Relaxed structures from a DFT study of interstitial H in amorphous In-Ga-Zn oxide (In:Ga:Zn = 1:3:2)

They can include metastable forms and reference structures, such as a clean host or a free molecule. Learned potentials proposed many of the starting structures, and made any amorphous part.

A periodic cell (Ga36HIn12O96Zn24, charge +1), relaxed in r2SCAN:
169
Lattice="12.777 0 0 0 12.777 0 0 0 12.777" pbc="T T T"
O 10.233 9.037 0.047
O 10.354 1.165 0.312
Ga 6.827 2.544 0.321
O 2.805 7.182 0.29
O 0.546 9.456 0.297
O 8.761 11.268 0.341
O 0.589 12.644 0.4
O 5.174 8.366 0.741
Ga 2.381 5.15 0.785
O 3.616 0.913 1.036
O 1.449 3.212 1.099
O 3.17 10.139 1.13
Zn 1.356 10.994 1.141
O 9.783 6.292 1.232
Ga 7.425 12.233 1.25
Zn 8.26 5.073 1.326
In 11.746 5.7 1.293
O 5.805 11.406 1.301
Zn 1.692 1.077 1.485
Ga 6.818 7.847 1.576
Ga 3.508 8.414 1.601
O 6.63 6 1.659
Zn 4.251 2.754 1.823
O 0.983 5.883 1.841
Zn 11.416 0.55 1.869
O 3.769 4.702 1.886
In 9.81 9.925 1.914
O 6.214 2.493 2.059
O 11.302 11.419 2.238
In 4.06 11.935 2.326
O 8.09 8.915 2.532
Ga 0.449 3.356 2.659
O 8.612 3.826 2.75
O 0.258 1.514 2.805
O 11.53 4.113 2.767
O 1.959 12.091 2.845
O 8.081 11.953 2.939
In 5.056 5.883 3.121
O 3.309 7.495 3.154
O 10.237 1.276 3.265
O 11.275 8.987 3.263
Ga 10.119 3.045 3.391
Ga 7.058 3.195 3.522
O 6.038 7.814 3.509
O 3.426 2.358 3.649
O 5.278 0.033 3.835
In 1.608 6.362 3.843
O 3.87 10.348 3.766
Ga 11.84 10.684 3.832
O 1.178 4.181 4.111
Ga 6.701 11.759 4.141
Zn 9.349 0.014 4.327
O 5.943 4.423 4.299
Zn 1.076 0.747 4.356
O 12.337 6.549 4.368
Zn 4.584 8.748 4.389
Ga 7.601 8.661 4.372
Ga 2.393 11.077 4.518
Ga 2.904 3.758 4.664
Ga 10.892 7.917 4.739
O 0.659 10.419 4.664
O 7.785 2.276 4.946
O 3.437 5.513 4.922
Zn 4.246 1.189 4.971
O 9.304 9.044 5.03
O 6.595 10.158 5.098
O 10.734 11.57 5.108
O 10.394 3.536 5.194
Ga 11.508 5.068 5.165
O 10.073 6.307 5.29
O 2.587 0.032 5.419
O 7.715 12.478 5.58
O 12.68 1.311 5.851
O 1.576 7.38 5.928
O 7.361 7.445 5.917
H 0.756 6.885 6.087
Ga 8.869 3.208 6.177
Zn 6.096 4.418 6.197
O 4.549 8.104 6.222
O 5.382 2.239 6.3
Zn 0.788 9.281 6.256
Ga 10.111 10.244 6.281
O 2.679 10.398 6.333
O 2.499 3.144 6.368
O 11.497 8.852 6.358
Ga 6.947 1.196 6.515
Ga 0.69 2.806 6.636
O 12.56 4.452 6.597
Ga 8.766 6.41 6.569
O 7.997 4.737 6.668
Ga 7.006 11.054 6.839
In 3.366 6.4 6.933
Ga 6.188 8.068 7.129
Ga 11.917 0.231 7.191
Ga 2.428 12.131 7.242
O 8.639 10.447 7.426
O 8.337 1.986 7.451
Ga 3.839 9.531 7.5
Zn 3.979 2.651 7.559
O 5.113 5.337 7.589
O 6.285 12.568 7.693
O 5.802 9.833 7.771
O 11.05 11.38 7.826
O 0.674 12.099 7.776
O 9.541 7.096 8.05
O 3.282 0.808 8.078
Zn 11.217 8.016 8.214
O 0.792 9.237 8.193
O 10.914 1.347 8.277
Zn 0.321 5.072 8.318
O 0.685 2.352 8.423
O 3.211 8.064 8.402
O 2.113 5.767 8.592
O 3.461 11.036 8.669
Ga 12.601 10.683 8.788
O 6.478 7.54 8.861
Zn 4.769 12.535 8.878
Ga 1.467 7.645 9.033
Zn 9.059 1.456 9.132
O 12.479 6.813 9.098
Ga 5.853 5.823 9.251
In 9.493 10.795 9.327
Zn 2.223 1.773 9.393
Ga 11.791 2.461 9.423
O 3.916 3.241 9.429
Zn 8.46 7.23 9.642
O 11.227 9.516 9.653
O 7.517 5.304 9.813
Zn 6.226 9.436 9.794
O 12.438 4.142 9.912
O 8.287 9.255 10.088
O 7.038 2.383 10.156
Zn 3.058 4.938 10.151
O 9.812 2.977 10.279
O 8.808 12.627 10.323
In 2.612 10.216 10.413
O 0.657 11.211 10.434
Ga 5.245 2.601 10.537
O 4.965 0.707 10.614
Ga 8.146 3.813 10.588
O 4.673 5.879 10.635
O 1.579 8.395 10.734
In 11.585 5.771 10.829
O 4.478 9.109 10.843
Zn 6.868 0.1 10.96
O 12.313 1.596 10.99
O 9.72 6.566 11.019
O 6.495 10.953 11.184
O 2.213 1.663 11.28
O 11.106 11.68 11.466
Ga 12.734 12.649 11.475
In 11.818 9.684 11.674
O 1.969 4.856 11.765
Zn 4.464 7.378 11.758
O 3.337 11.62 11.763
In 0.707 3.174 11.866
Zn 8.021 9.827 11.939
Ga 3.578 0.642 11.956
Ga 9.63 12.617 12.087
O 5.182 2.884 12.337
Zn 10.22 2.887 12.294
O 12.347 6.966 12.362
O 8.225 3.697 12.526
O 11.633 4.216 12.511
Ga 1.181 7.823 12.455
In 4.926 10.37 12.491
Ga 9.402 7.404 12.603
O 7.677 8.049 12.669
O 7.449 0.808 12.764

A periodic cell (Ga36HIn12O96Zn24, charge +1), relaxed in HSE06:
169
Lattice="12.777 0 0 0 12.777 0 0 0 12.777" pbc="T T T"
O 10.267 9.029 0.057
O 10.341 1.158 0.312
Ga 6.822 2.537 0.325
O 2.794 7.176 0.276
O 0.541 9.45 0.269
O 8.764 11.261 0.337
O 0.612 12.627 0.396
O 5.184 8.351 0.728
Ga 2.378 5.145 0.788
O 3.625 0.897 1.039
O 1.446 3.196 1.111
O 3.181 10.107 1.123
Zn 1.379 10.975 1.117
O 9.814 6.279 1.21
Ga 7.419 12.212 1.242
Zn 8.276 5.077 1.325
In 11.764 5.665 1.267
O 5.798 11.39 1.288
Zn 1.699 1.041 1.516
Ga 6.831 7.853 1.572
Ga 3.519 8.384 1.584
O 6.649 6.012 1.658
Zn 4.251 2.751 1.833
O 0.985 5.872 1.85
Zn 11.382 0.545 1.888
O 3.78 4.709 1.868
In 9.825 9.896 1.91
O 6.219 2.52 2.063
O 11.271 11.409 2.251
In 4.063 11.904 2.318
O 8.099 8.922 2.532
Ga 0.446 3.33 2.664
O 11.532 4.082 2.716
O 0.258 1.492 2.824
O 8.614 3.845 2.763
O 1.979 12.07 2.824
O 8.053 11.974 2.935
In 5.069 5.885 3.084
O 3.322 7.46 3.132
O 10.227 1.296 3.281
O 11.279 8.977 3.274
Ga 10.12 3.063 3.394
Ga 7.057 3.223 3.525
O 6.044 7.819 3.499
O 3.435 2.386 3.658
O 5.247 0.004 3.832
In 1.612 6.343 3.84
O 3.85 10.327 3.762
Ga 11.823 10.676 3.838
O 1.163 4.17 4.11
Ga 6.691 11.771 4.142
Zn 9.339 0.01 4.314
O 5.943 4.46 4.291
Zn 1.028 0.74 4.398
O 12.357 6.536 4.415
Zn 4.571 8.726 4.376
Ga 7.598 8.668 4.369
Ga 2.39 11.084 4.507
Ga 2.878 3.757 4.683
O 0.645 10.463 4.672
Ga 10.899 7.913 4.75
O 3.396 5.509 4.948
Zn 4.236 1.189 4.953
O 7.77 2.31 4.952
O 9.302 9.02 5.033
O 6.612 10.172 5.096
O 10.7 11.548 5.09
O 10.392 3.557 5.193
Ga 11.511 5.076 5.215
O 10.085 6.312 5.308
O 2.562 0.032 5.411
O 7.694 12.5 5.573
O 12.651 1.312 5.891
O 1.582 7.411 5.908
O 7.356 7.454 5.917
H 0.749 6.931 6.019
Ga 8.863 3.225 6.173
Zn 6.106 4.463 6.188
O 4.549 8.113 6.221
Zn 0.788 9.296 6.249
O 5.375 2.229 6.294
Ga 10.1 10.235 6.268
O 2.681 10.415 6.331
O 2.477 3.116 6.372
O 11.491 8.863 6.356
Ga 6.945 1.21 6.521
O 12.551 4.435 6.627
Ga 8.766 6.432 6.57
Ga 0.677 2.796 6.669
O 8.006 4.756 6.67
Ga 7.007 11.068 6.833
In 3.36 6.418 6.93
Ga 6.184 8.08 7.123
Ga 11.918 0.245 7.246
Ga 2.419 12.13 7.236
O 8.346 1.994 7.441
O 8.643 10.473 7.416
Ga 3.837 9.54 7.491
Zn 3.973 2.635 7.55
O 5.111 5.363 7.584
O 6.292 12.573 7.696
O 5.8 9.841 7.76
O 11.055 11.389 7.834
O 0.676 12.104 7.794
O 9.543 7.121 8.043
O 3.28 0.794 8.072
Zn 11.227 8.029 8.222
O 0.768 9.237 8.188
O 10.911 1.352 8.32
Zn 0.329 5.089 8.328
O 0.68 2.335 8.447
O 3.197 8.075 8.378
O 2.119 5.782 8.588
O 3.456 11.029 8.67
Ga 12.601 10.689 8.796
O 6.481 7.551 8.85
Zn 4.767 12.53 8.87
Ga 1.466 7.658 9.025
Zn 9.046 1.476 9.143
O 12.484 6.823 9.106
Ga 5.86 5.837 9.242
In 9.491 10.803 9.311
Zn 2.231 1.757 9.398
Ga 11.793 2.469 9.449
O 3.921 3.222 9.425
Zn 8.472 7.236 9.64
O 11.224 9.541 9.666
O 7.514 5.315 9.824
Zn 6.225 9.437 9.786
O 12.426 4.152 9.902
O 7.035 2.398 10.145
Zn 3.068 4.928 10.145
O 8.295 9.273 10.079
O 9.797 2.99 10.29
O 8.813 12.615 10.327
In 2.617 10.225 10.412
O 0.663 11.22 10.434
Ga 5.246 2.582 10.535
O 4.968 0.693 10.616
Ga 8.134 3.822 10.601
O 4.676 5.881 10.616
O 1.605 8.403 10.721
In 11.592 5.769 10.826
O 4.475 9.11 10.839
Zn 6.868 0.078 10.979
O 12.324 1.607 11.012
O 9.745 6.58 11.014
O 6.487 10.936 11.192
O 2.214 1.639 11.283
O 11.124 11.698 11.476
Ga 12.752 12.658 11.482
Zn 4.452 7.375 11.74
In 11.813 9.719 11.674
O 1.989 4.819 11.772
O 3.345 11.607 11.768
In 0.724 3.159 11.887
Zn 8.018 9.825 11.931
Ga 3.581 0.63 11.965
Ga 9.636 12.606 12.088
O 5.188 2.868 12.328
Zn 10.222 2.879 12.288
O 12.379 6.925 12.357
Ga 1.181 7.826 12.429
O 8.212 3.692 12.531
O 11.648 4.2 12.492
In 4.921 10.353 12.487
Ga 9.428 7.405 12.601
O 7.71 8.056 12.68
O 7.434 0.798 12.775

A periodic cell (Ga36HIn12O96Zn24, charge -1), relaxed in r2SCAN:
169
Lattice="12.777 0 0 0 12.777 0 0 0 12.777" pbc="T T T"
O 10.422 1.11 0.239
Ga 6.846 2.476 0.313
O 2.838 7.278 0.329
O 0.424 9.411 0.348
O 8.761 11.207 0.35
O 0.64 12.56 0.305
Ga 2.502 5.399 0.83
O 5.27 8.505 0.756
O 3.118 10.15 0.807
O 3.573 0.954 1.062
Zn 1.297 10.924 1.115
O 1.355 2.986 1.241
O 9.903 6.245 1.22
O 5.733 11.507 1.246
Ga 7.415 12.182 1.233
Zn 8.326 5.087 1.323
In 11.871 5.586 1.318
Zn 1.618 0.969 1.477
Ga 6.896 7.879 1.546
O 6.692 6.026 1.56
O 3.904 4.672 1.698
Ga 3.671 8.678 1.758
In 9.917 9.819 1.841
Zn 11.303 0.51 1.909
Zn 4.168 2.744 1.884
O 6.188 2.514 2.033
O 1.074 5.794 1.999
O 11.272 11.376 2.192
In 3.989 11.931 2.309
O 8.165 8.937 2.512
O 11.516 3.941 2.644
Ga 0.356 3.044 2.808
O 8.56 3.895 2.801
O 1.972 11.786 2.81
O 0.174 1.194 2.854
O 7.938 12.031 2.95
In 5.113 5.864 2.965
O 3.528 7.32 2.975
O 10.07 1.294 3.209
O 11.331 8.997 3.326
Ga 10.062 3.066 3.399
O 3.825 9.979 3.35
Ga 6.991 3.238 3.524
O 6.166 7.775 3.482
O 3.528 2.615 3.741
In 1.603 6.76 3.83
Ga 11.752 10.755 3.87
O 5.067 12.711 3.935
Ga 6.588 11.778 4.151
Zn 9.202 0.067 4.337
O 5.905 4.505 4.303
Ga 2.171 10.467 4.305
O 12.352 6.477 4.423
Ga 7.616 8.639 4.386
Zn 4.715 8.684 4.4
Zn 0.78 0.348 4.52
O 0.845 3.605 4.484
O 1.48 8.729 4.482
Ga 10.902 7.863 4.748
Ga 2.686 3.812 4.79
O 0.45 11.171 4.835
O 7.709 2.284 4.926
O 3.054 5.607 4.93
Zn 4.131 1.277 4.998
O 6.542 10.134 5.046
O 10.45 11.499 4.996
O 9.292 8.926 5.075
O 10.358 3.544 5.188
Ga 11.526 5.057 5.311
O 10.06 6.271 5.316
O 2.439 0.52 5.539
O 7.596 12.482 5.574
O 12.411 1.301 5.876
O 7.3 7.452 5.98
O 2.937 10.65 6.081
Ga 8.818 3.201 6.152
Zn 6.029 4.401 6.23
O 4.426 8.09 6.167
Zn 0.702 8.756 6.221
Ga 10.067 10.225 6.262
O 5.364 2.324 6.387
O 11.464 8.807 6.369
Ga 6.877 1.184 6.544
Ga 0.602 2.8 6.465
O 2.434 3.401 6.595
Ga 8.715 6.408 6.562
H 1.4 7.055 6.57
O 7.946 4.721 6.668
O 12.382 4.392 6.8
Ga 6.933 10.973 6.834
In 3.194 6.401 6.956
Ga 2.42 12.243 7.059
Ga 5.989 7.783 7.193
Ga 11.95 0.339 7.368
O 8.338 1.942 7.409
Ga 3.788 9.584 7.388
O 8.618 10.486 7.411
O 5.212 5.741 7.473
Zn 3.879 2.655 7.661
O 5.758 9.729 7.729
O 6.229 12.516 7.675
O 11.092 11.38 7.757
O 0.742 12.18 7.874
O 9.53 7.013 8.062
O 0.868 9.238 8.077
O 3.244 0.856 8.163
Zn 11.193 7.932 8.222
O 0.517 2.199 8.286
Zn 0.476 5.07 8.328
O 3.218 8.123 8.383
O 10.836 1.253 8.528
O 3.387 11.043 8.574
Ga 12.655 10.661 8.662
O 2.207 5.774 8.808
Zn 4.699 12.486 8.84
O 6.465 7.531 8.975
O 12.528 6.817 9.12
Ga 1.505 7.679 9.063
Zn 8.979 1.525 9.18
O 4.474 3.64 9.293
Ga 5.782 5.787 9.332
In 9.545 10.811 9.285
Zn 1.884 1.482 9.375
Ga 11.778 2.512 9.47
Zn 8.449 7.206 9.649
O 11.274 9.492 9.552
Zn 6.221 9.407 9.733
O 7.488 5.303 9.849
O 12.638 4.105 9.949
O 8.374 9.238 10.048
O 7.311 2.405 10.162
O 9.954 3.104 10.328
Zn 3.162 4.894 10.319
O 8.798 12.598 10.311
O 5.147 0.741 10.429
Ga 5.495 2.591 10.364
In 2.631 10.332 10.402
O 0.616 11.168 10.412
Ga 8.289 3.919 10.649
O 1.517 8.514 10.737
In 11.699 5.712 10.837
O 4.7 5.971 10.781
O 4.437 9.176 10.814
Zn 6.9 0.005 10.909
O 12.513 1.568 10.943
O 9.777 6.433 10.996
O 2.462 1.92 11.13
O 6.56 10.876 11.15
O 11.049 11.631 11.411
Ga 12.655 12.598 11.456
In 11.881 9.659 11.551
O 3.478 11.865 11.581
Zn 4.48 7.504 11.839
Ga 3.791 0.899 11.928
O 2.04 4.849 11.903
Zn 8.083 9.756 11.895
In 0.835 3.143 11.957
Ga 9.581 12.576 12.078
O 5.21 2.601 12.205
Zn 10.295 2.87 12.336
O 12.482 6.856 12.403
In 4.918 10.483 12.401
O 11.716 4.167 12.502
Ga 1.227 7.886 12.468
O 8.245 3.672 12.57
Ga 9.499 7.324 12.567
O 7.778 7.986 12.641
O 7.521 0.756 12.738
O 10.302 8.979 12.722

A periodic cell (Ga36HIn12O96Zn24, charge -1), relaxed in HSE06:
169
Lattice="12.777 0 0 0 12.777 0 0 0 12.777" pbc="T T T"
O 10.392 1.108 0.252
Ga 6.826 2.47 0.316
O 2.833 7.269 0.323
O 0.43 9.414 0.312
O 8.759 11.209 0.341
O 0.654 12.55 0.301
Ga 2.499 5.402 0.828
O 5.28 8.491 0.754
O 3.131 10.116 0.805
O 3.573 0.936 1.072
Zn 1.33 10.914 1.084
O 1.339 2.962 1.248
O 9.928 6.229 1.198
O 5.728 11.487 1.24
Ga 7.408 12.168 1.226
Zn 8.341 5.08 1.313
In 11.887 5.562 1.304
Zn 1.615 0.946 1.495
Ga 6.91 7.888 1.544
O 6.716 6.039 1.553
O 3.91 4.679 1.681
Ga 3.691 8.661 1.762
In 9.917 9.809 1.845
Zn 11.276 0.51 1.925
Zn 4.16 2.744 1.895
O 6.184 2.541 2.037
O 1.076 5.792 2.004
O 11.232 11.375 2.209
In 4 11.912 2.309
O 8.17 8.947 2.513
O 11.514 3.927 2.626
Ga 0.343 3.025 2.811
O 8.563 3.903 2.804
O 1.994 11.761 2.793
O 0.166 1.178 2.864
In 5.136 5.86 2.921
O 7.923 12.045 2.942
O 3.542 7.296 2.974
O 10.068 1.309 3.233
O 11.322 8.994 3.329
O 3.829 9.958 3.348
Ga 10.06 3.079 3.407
Ga 6.992 3.259 3.523
O 6.177 7.778 3.475
O 3.523 2.645 3.754
In 1.598 6.758 3.832
Ga 11.743 10.746 3.869
O 5.06 12.701 3.926
Ga 6.59 11.793 4.152
Zn 9.208 0.053 4.33
O 5.908 4.535 4.289
Ga 2.174 10.46 4.294
O 12.358 6.479 4.437
Zn 4.697 8.636 4.387
Ga 7.613 8.651 4.383
Zn 0.762 0.346 4.54
O 0.824 3.597 4.479
O 1.49 8.719 4.477
Ga 2.653 3.819 4.802
Ga 10.908 7.862 4.751
O 0.452 11.162 4.805
O 7.7 2.321 4.933
Zn 4.12 1.279 4.978
O 2.995 5.613 4.972
O 6.567 10.154 5.048
O 10.451 11.486 5.001
O 9.291 8.915 5.075
O 10.355 3.562 5.19
Ga 11.535 5.063 5.323
O 10.073 6.276 5.326
O 2.442 0.494 5.521
O 7.592 12.508 5.565
O 12.41 1.299 5.903
O 7.302 7.461 5.978
O 2.926 10.638 6.081
Ga 8.816 3.219 6.153
Zn 6.04 4.429 6.218
O 4.436 8.09 6.173
Zn 0.702 8.764 6.217
Ga 10.061 10.213 6.255
O 5.365 2.326 6.378
O 11.46 8.816 6.366
Ga 6.88 1.201 6.542
Ga 0.59 2.796 6.488
O 2.415 3.366 6.589
Ga 8.722 6.426 6.558
H 1.387 7.058 6.607
O 7.954 4.741 6.668
O 12.388 4.392 6.803
Ga 6.941 10.988 6.825
In 3.2 6.421 6.969
Ga 2.413 12.236 7.045
Ga 6.001 7.81 7.187
Ga 11.95 0.344 7.394
O 8.339 1.958 7.405
Ga 3.793 9.591 7.383
O 8.625 10.505 7.404
O 5.208 5.738 7.49
Zn 3.879 2.641 7.643
O 5.762 9.742 7.718
O 6.235 12.524 7.662
O 11.094 11.39 7.78
O 0.742 12.175 7.865
O 3.242 0.838 8.143
O 9.534 7.043 8.051
O 0.85 9.241 8.08
Zn 11.205 7.947 8.233
O 0.513 2.188 8.307
Zn 0.468 5.09 8.332
O 3.213 8.136 8.368
O 10.837 1.266 8.54
O 3.392 11.036 8.575
Ga 12.657 10.669 8.672
O 2.207 5.789 8.802
Zn 4.703 12.489 8.824
O 6.483 7.55 8.961
O 12.531 6.827 9.133
Ga 1.503 7.688 9.052
Zn 8.976 1.533 9.18
O 4.418 3.582 9.307
Ga 5.806 5.824 9.329
In 9.546 10.82 9.273
Zn 1.903 1.467 9.367
Ga 11.781 2.514 9.485
Zn 8.475 7.221 9.648
O 11.275 9.513 9.571
Zn 6.22 9.417 9.729
O 12.611 4.117 9.937
O 7.494 5.315 9.863
O 8.385 9.262 10.045
O 7.279 2.41 10.15
O 9.925 3.102 10.333
Zn 3.167 4.892 10.305
O 8.803 12.591 10.316
O 5.137 0.715 10.436
Ga 5.466 2.565 10.368
In 2.639 10.334 10.394
O 0.628 11.186 10.406
Ga 8.258 3.907 10.654
O 1.552 8.515 10.726
In 11.711 5.718 10.843
O 4.706 5.973 10.758
O 4.441 9.176 10.813
Zn 6.898 12.774 10.926
O 12.484 1.585 10.977
O 9.813 6.474 10.993
O 2.43 1.866 11.146
O 6.549 10.867 11.158
O 11.067 11.649 11.421
Ga 12.673 12.61 11.458
In 11.868 9.69 11.559
O 3.475 11.841 11.596
Zn 4.464 7.501 11.827
Ga 3.779 0.877 11.941
O 2.059 4.814 11.908
Zn 8.077 9.761 11.89
In 0.843 3.13 11.972
Ga 9.588 12.569 12.078
O 5.194 2.575 12.205
Zn 10.309 2.856 12.314
O 12.516 6.829 12.405
Ga 1.233 7.891 12.447
In 4.912 10.469 12.401
O 11.729 4.158 12.492
O 8.213 3.666 12.566
Ga 9.524 7.333 12.571
O 7.493 0.752 12.748
O 7.808 7.998 12.652
O 10.331 8.98 12.747

A periodic cell (Ga36In12O96Zn24), relaxed in r2SCAN:
168
Lattice="12.777 0 0 0 12.777 0 0 0 12.777" pbc="T T T"
O 10.404 1.141 0.264
Ga 6.821 2.49 0.321
O 2.842 7.305 0.33
O 0.445 9.439 0.328
O 0.619 12.578 0.342
O 8.771 11.239 0.361
O 5.267 8.501 0.741
Ga 2.486 5.421 0.826
O 3.119 10.166 0.845
O 3.553 0.975 1.112
Zn 1.288 10.944 1.144
O 1.344 3.053 1.247
O 9.911 6.269 1.214
Ga 7.41 12.199 1.235
Zn 8.352 5.089 1.297
In 11.879 5.609 1.296
O 5.73 11.516 1.264
Zn 1.605 1.042 1.432
O 6.722 6.044 1.493
Ga 6.914 7.9 1.507
O 3.907 4.699 1.668
Ga 3.679 8.664 1.757
Zn 11.318 0.539 1.91
Zn 4.144 2.774 1.924
In 9.927 9.848 1.859
O 6.164 2.555 2.041
O 1.072 5.851 2.008
O 11.293 11.402 2.203
In 3.968 11.931 2.304
O 8.157 8.98 2.473
O 11.518 3.975 2.634
Ga 0.353 3.072 2.825
O 8.561 3.913 2.791
O 0.209 1.213 2.862
In 5.174 5.861 2.888
O 1.954 11.735 2.885
O 3.546 7.298 3.001
O 7.929 12.069 2.955
O 10.095 1.319 3.217
O 11.384 9.013 3.333
Ga 10.067 3.093 3.385
O 6.19 7.772 3.447
O 3.875 9.95 3.351
Ga 6.996 3.266 3.523
O 3.5 2.734 3.786
In 1.587 6.825 3.837
Ga 11.736 10.786 3.88
O 5.036 12.733 3.93
Ga 6.564 11.801 4.137
Zn 9.191 0.106 4.329
O 5.908 4.544 4.297
Ga 7.62 8.675 4.34
Ga 2.263 10.443 4.311
Zn 4.704 8.592 4.389
Zn 0.799 0.334 4.519
O 0.789 3.668 4.502
O 12.4 6.533 4.529
O 1.632 8.702 4.702
Ga 10.915 7.885 4.756
O 7.712 2.321 4.93
Ga 2.619 3.885 4.859
O 0.452 11.072 4.908
Zn 4.113 1.33 4.971
O 9.301 8.977 4.998
O 6.559 10.16 5.042
O 10.456 11.547 5.008
O 2.868 5.703 5.139
O 10.381 3.556 5.173
Ga 11.559 5.058 5.306
O 10.082 6.283 5.293
O 2.437 0.544 5.529
O 7.576 12.521 5.561
O 12.415 1.282 5.876
O 7.355 7.481 5.945
Zn 0.542 9.365 6.138
O 2.984 10.708 6.081
Ga 8.856 3.211 6.151
Zn 6.083 4.37 6.223
O 4.535 8.093 6.201
Ga 10.014 10.251 6.236
O 5.356 2.35 6.372
O 11.408 8.882 6.367
Ga 6.874 1.228 6.54
Ga 0.575 2.779 6.497
Ga 8.748 6.413 6.549
O 2.393 3.369 6.625
O 7.989 4.732 6.668
O 12.357 4.372 6.825
Ga 6.944 11.059 6.814
In 3.407 6.377 7.051
Ga 2.423 12.284 7.06
Ga 6.144 7.991 7.171
Ga 11.946 0.357 7.394
O 8.344 1.962 7.403
Ga 3.803 9.616 7.366
O 8.6 10.504 7.406
O 5.284 5.599 7.541
Zn 3.874 2.644 7.646
O 5.772 9.821 7.735
O 6.236 12.574 7.685
O 11.077 11.418 7.798
O 0.736 12.149 7.83
O 9.54 7.077 8.037
O 0.783 9.256 8.04
O 3.241 0.847 8.171
Zn 11.206 7.993 8.215
O 3.117 8.132 8.245
O 0.505 2.152 8.314
Zn 0.468 5.067 8.32
O 10.817 1.289 8.528
O 3.391 11.03 8.592
O 2.19 5.816 8.721
Ga 12.636 10.699 8.717
Zn 4.704 12.485 8.84
O 6.487 7.606 8.939
Ga 1.454 7.728 9.033
O 12.525 6.83 9.085
Zn 8.959 1.561 9.183
O 4.31 3.544 9.341
Ga 5.861 5.868 9.329
In 9.544 10.861 9.282
Zn 1.925 1.529 9.399
Ga 11.765 2.525 9.487
O 11.272 9.521 9.585
Zn 8.505 7.273 9.651
Zn 6.238 9.461 9.761
O 12.649 4.118 9.943
O 7.538 5.393 9.89
O 8.383 9.29 10.047
O 7.266 2.478 10.126
O 9.935 3.132 10.331
Zn 3.155 4.907 10.284
O 8.786 12.639 10.321
O 5.144 0.732 10.432
Ga 5.453 2.588 10.362
In 2.633 10.389 10.438
O 0.624 11.222 10.429
Ga 8.272 3.951 10.654
O 4.688 6.013 10.707
O 1.544 8.542 10.706
In 11.711 5.735 10.824
O 4.434 9.197 10.802
Zn 6.89 0.017 10.918
O 12.455 1.612 10.995
O 9.821 6.507 10.985
O 2.412 1.88 11.191
O 6.564 10.89 11.179
O 11.047 11.672 11.421
Ga 12.652 12.642 11.481
In 11.86 9.701 11.579
O 3.487 11.886 11.642
Zn 4.474 7.515 11.819
O 2.043 4.887 11.881
Zn 8.111 9.793 11.904
Ga 3.807 0.926 11.966
In 0.827 3.182 11.952
Ga 9.574 12.615 12.086
O 5.174 2.573 12.213
Zn 10.303 2.883 12.323
O 12.502 6.88 12.385
Ga 1.239 7.916 12.44
In 4.923 10.483 12.42
O 11.71 4.2 12.486
O 8.217 3.681 12.566
Ga 9.509 7.352 12.568
O 7.785 8.01 12.604
O 7.503 0.777 12.742
O 10.303 9.008 12.752
